Relaxed structures: Sb4Te3

In Sb4Te3, one Te atom in 12 (3-fold site) was replaced by P or Se. All runs used one cell of 28 atoms, in which the atoms and the lattice relaxed.

Sb4Te3 (R-3m), relaxed in BEEF-vdW (VASP):
{"group": "R-3m", "cell": {"a": 4.38, "c": 43.508}, "sites": [["Sb", "6c", 0, 0, 0.1488], ["Sb", "6c", 0, 0, 0.2872], ["Te", "3a", 0, 0, 0], ["Te", "6c", 0, 0, 0.4186]]}

Sb4Te3 (R-3m), relaxed in r2SCAN+D3(BJ) (our DFT code):
{"group": "R-3m", "cell": {"a": 4.303, "c": 41.969}, "sites": [["Sb", "6c", 0, 0, 0.1486], ["Sb", "6c", 0, 0, 0.2865], ["Te", "3a", 0, 0, 0], ["Te", "6c", 0, 0, 0.4202]]}

Sb4Te3 (R-3m), relaxed in HISS (our DFT code):
{"group": "R-3m", "cell": {"a": 4.277, "c": 43.111}, "sites": [["Sb", "6c", 0, 0, 0.1492], ["Sb", "6c", 0, 0, 0.2877], ["Te", "3a", 0, 0, 0], ["Te", "6c", 0, 0, 0.4176]]}

P substituting for Te (3-fold site) in Sb4Te3 (R-3m), 1 in 12, relaxed in r2SCAN (our DFT code) (doubtful):
{"group": "R3m", "cell": {"a": 8.533, "c": 43.34}, "sites": [["P", "3a", 0, 0, 0.4137], ["Sb", "3a", 0, 0, 0.1487], ["Sb", "3a", 0, 0, 0.2862], ["Sb", "3a", 0, 0, 0.7134], ["Sb", "3a", 0, 0, 0.8481], ["Sb", "9b", 0.0035, 0.5018, 0.147], ["Sb", "9b", 0.1679, 0.3358, 0.1834], ["Sb", "9b", 0.1689, 0.3377, 0.6221], ["Sb", "9b", 0.1794, 0.3588, 0.0491], ["Te", "3a", 0, 0, 0.5813], ["Te", "3a", 0, 0, 0.9989], ["Te", "9b", 0.0006, 0.5003, 0.0005], ["Te", "9b", 0.0014, 0.5007, 0.5813], ["Te", "9b", 0.0029, 0.5014, 0.4199]]}

P substituting for Te (3-fold site) in Sb4Te3 (R-3m), 1 in 12, relaxed in PBEsol (our DFT code):
{"group": "R3m", "cell": {"a": 8.494, "c": 40.711}, "sites": [["P", "3a", 0, 0, 0.0804], ["Sb", "3a", 0, 0, 0.2168], ["Sb", "3a", 0, 0, 0.3522], ["Sb", "3a", 0, 0, 0.6513], ["Sb", "3a", 0, 0, 0.7858], ["Sb", "9b", 0.0028, 0.5014, 0.6479], ["Sb", "9b", 0.005, 0.5025, 0.213], ["Sb", "9b", 0.0254, 0.5127, 0.7817], ["Sb", "9b", 0.1703, 0.3406, 0.6878], ["Te", "3a", 0, 0, 0.4996], ["Te", "3a", 0, 0, 0.9227], ["Te", "9b", 0.1678, 0.3356, 0.4093], ["Te", "9b", 0.1678, 0.3357, 0.8332], ["Te", "9b", 0.1685, 0.337, 0.2573]]}

P substituting for Te (3-fold site) in Sb4Te3 (R-3m), 1 in 12, relaxed in BEEF-vdW (VASP):
{"group": "R3m", "cell": {"a": 8.654, "c": 43.627}, "sites": [["P", "3a", 0, 0, 0.086], ["Sb", "3a", 0, 0, 0.2137], ["Sb", "3a", 0, 0, 0.3511], ["Sb", "3a", 0, 0, 0.6512], ["Sb", "3a", 0, 0, 0.786], ["Sb", "9b", 0.0028, 0.5014, 0.6494], ["Sb", "9b", 0.0054, 0.5027, 0.2118], ["Sb", "9b", 0.0276, 0.5138, 0.7842], ["Sb", "9b", 0.1684, 0.3367, 0.6862], ["Te", "3a", 0, 0, 0.5015], ["Te", "3a", 0, 0, 0.9193], ["Te", "9b", 0.1669, 0.3339, 0.833], ["Te", "9b", 0.1672, 0.3345, 0.2526], ["Te", "9b", 0.1679, 0.3358, 0.4132]]}

P substituting for Te (3-fold site) in Sb4Te3 (R-3m), 1 in 12, relaxed in r2SCAN+D3(BJ) (our DFT code):
{"group": "R3m", "cell": {"a": 8.51, "c": 41.834}, "sites": [["P", "3a", 0, 0, 0.0835], ["Sb", "3a", 0, 0, 0.2158], ["Sb", "3a", 0, 0, 0.3516], ["Sb", "3a", 0, 0, 0.6515], ["Sb", "3a", 0, 0, 0.7862], ["Sb", "9b", 0.0025, 0.5012, 0.6488], ["Sb", "9b", 0.0045, 0.5022, 0.2123], ["Sb", "9b", 0.0251, 0.5126, 0.7828], ["Sb", "9b", 0.1693, 0.3385, 0.6868], ["Te", "3a", 0, 0, 0.5005], ["Te", "3a", 0, 0, 0.9208], ["Te", "9b", 0.1672, 0.3345, 0.8331], ["Te", "9b", 0.1679, 0.3358, 0.2549], ["Te", "9b", 0.1679, 0.3358, 0.4113]]}

Se substituting for Te (3-fold site) in Sb4Te3 (R-3m), 1 in 12, relaxed in r2SCAN (our DFT code) (doubtful):
{"group": "R3m", "cell": {"a": 8.596, "c": 43.436}, "sites": [["Sb", "3a", 0, 0, 0.2107], ["Sb", "3a", 0, 0, 0.3509], ["Sb", "3a", 0, 0, 0.651], ["Sb", "3a", 0, 0, 0.785], ["Sb", "9b", 0.0012, 0.5006, 0.6495], ["Sb", "9b", 0.0018, 0.5009, 0.2122], ["Sb", "9b", 0.008, 0.504, 0.7875], ["Sb", "9b", 0.1682, 0.3365, 0.6854], ["Se", "3a", 0, 0, 0.0875], ["Te", "3a", 0, 0, 0.4985], ["Te", "3a", 0, 0, 0.9175], ["Te", "9b", 0.0002, 0.5001, 0.9176], ["Te", "9b", 0.0003, 0.5002, 0.4995], ["Te", "9b", 0.0009, 0.5004, 0.0812]]}

Se substituting for Te (3-fold site) in Sb4Te3 (R-3m), 1 in 12, relaxed in PBEsol (our DFT code):
{"group": "R3m", "cell": {"a": 8.567, "c": 40.509}, "sites": [["Sb", "3a", 0, 0, 0.148], ["Sb", "3a", 0, 0, 0.2854], ["Sb", "3a", 0, 0, 0.7155], ["Sb", "3a", 0, 0, 0.8505], ["Sb", "9b", 0.0038, 0.5019, 0.1466], ["Sb", "9b", 0.1675, 0.335, 0.1856], ["Sb", "9b", 0.1676, 0.3351, 0.619], ["Sb", "9b", 0.1707, 0.3414, 0.0488], ["Se", "3a", 0, 0, 0.4189], ["Te", "3a", 0, 0, 0.0022], ["Te", "3a", 0, 0, 0.5774], ["Te", "9b", 0.0003, 0.5002, 0.0003], ["Te", "9b", 0.0009, 0.5005, 0.5768], ["Te", "9b", 0.1668, 0.3336, 0.7569]]}

Se substituting for Te (3-fold site) in Sb4Te3 (R-3m), 1 in 12, relaxed in BEEF-vdW (VASP):
{"group": "R3m", "cell": {"a": 8.727, "c": 43.435}, "sites": [["Sb", "3a", 0, 0, 0.1489], ["Sb", "3a", 0, 0, 0.2886], ["Sb", "3a", 0, 0, 0.7151], ["Sb", "3a", 0, 0, 0.8495], ["Sb", "9b", 0.0031, 0.5016, 0.1477], ["Sb", "9b", 0.1673, 0.3346, 0.1843], ["Sb", "9b", 0.1676, 0.3352, 0.6205], ["Sb", "9b", 0.1708, 0.3417, 0.0465], ["Se", "3a", 0, 0, 0.4139], ["Te", "3a", 0, 0, 0.0017], ["Te", "3a", 0, 0, 0.5816], ["Te", "9b", 0, 0.5, 0.0004], ["Te", "9b", 0.1668, 0.3335, 0.9148], ["Te", "9b", 0.1671, 0.3341, 0.7528]]}

Se substituting for Te (3-fold site) in Sb4Te3 (R-3m), 1 in 12, relaxed in r2SCAN+D3(BJ) (our DFT code):
{"group": "R3m", "cell": {"a": 8.571, "c": 41.946}, "sites": [["Sb", "3a", 0, 0, 0.2126], ["Sb", "3a", 0, 0, 0.3513], ["Sb", "3a", 0, 0, 0.6505], ["Sb", "3a", 0, 0, 0.7847], ["Sb", "9b", 0.0014, 0.5007, 0.6487], ["Sb", "9b", 0.0015, 0.5008, 0.2133], ["Sb", "9b", 0.0078, 0.5039, 0.7861], ["Sb", "9b", 0.1684, 0.3368, 0.6859], ["Se", "3a", 0, 0, 0.0847], ["Te", "3a", 0, 0, 0.4981], ["Te", "3a", 0, 0, 0.9199], ["Te", "9b", 0.0002, 0.5001, 0.4996], ["Te", "9b", 0.0006, 0.5003, 0.079], ["Te", "9b", 0.1667, 0.3334, 0.2535]]}

Se substituting for Te (3-fold site) in Sb4Te3 (R-3m), 1 in 12, relaxed in HISS (our DFT code):
{"group": "R3m", "cell": {"a": 8.522, "c": 43.188}, "sites": [["Sb", "3a", 0, 0, 0.1496], ["Sb", "3a", 0, 0, 0.292], ["Sb", "3a", 0, 0, 0.7178], ["Sb", "3a", 0, 0, 0.8492], ["Sb", "9b", 0.0031, 0.5016, 0.1484], ["Sb", "9b", 0.1672, 0.3345, 0.1841], ["Sb", "9b", 0.1688, 0.3377, 0.6197], ["Sb", "9b", 0.1716, 0.3431, 0.045], ["Se", "3a", 0, 0, 0.4115], ["Te", "3a", 0, 0, 0.0008], ["Te", "3a", 0, 0, 0.5819], ["Te", "9b", 0.0001, 0.5, 0.0006], ["Te", "9b", 0.1674, 0.3347, 0.9159], ["Te", "9b", 0.1679, 0.3357, 0.7521]]}
